Relaxed structures from a DFT study of gaseous SiH3(vinyl); name: vinylsilane

They can include metastable forms and fragments. An ion may have rearranged or come apart. Learned potentials proposed many of the starting structures.

The neutral form of SiH3(vinyl) (2 C, 6 H and 1 Si atoms, singlet), relaxed in ωB97X-D3(BJ):
9
pbc="F F F"
Si 0.9 0.918 -0.048
H 0.719 2.042 -1.003
H 0.564 1.377 1.322
H 2.328 0.511 -0.095
C -1.131 -0.983 0.349
C -0.211 -0.511 -0.488
H -1.278 -0.553 1.337
H -1.778 -1.817 0.089
H -0.113 -0.984 -1.463

The cation of SiH3(vinyl) (2 C, 6 H and 1 Si atoms, charge +1, doublet), relaxed in ωB97X-D3(BJ):
9
pbc="F F F"
Si -0.122 -0.387 -1.325
H -1.039 0.457 -2.107
H 1.311 -0.159 -1.561
H -0.513 -1.815 -1.256
C 0.509 0.448 1.398
C -0.472 0.09 0.526
H 1.5 -0.009 1.38
H 0.349 1.254 2.119
H -1.524 0.122 0.826
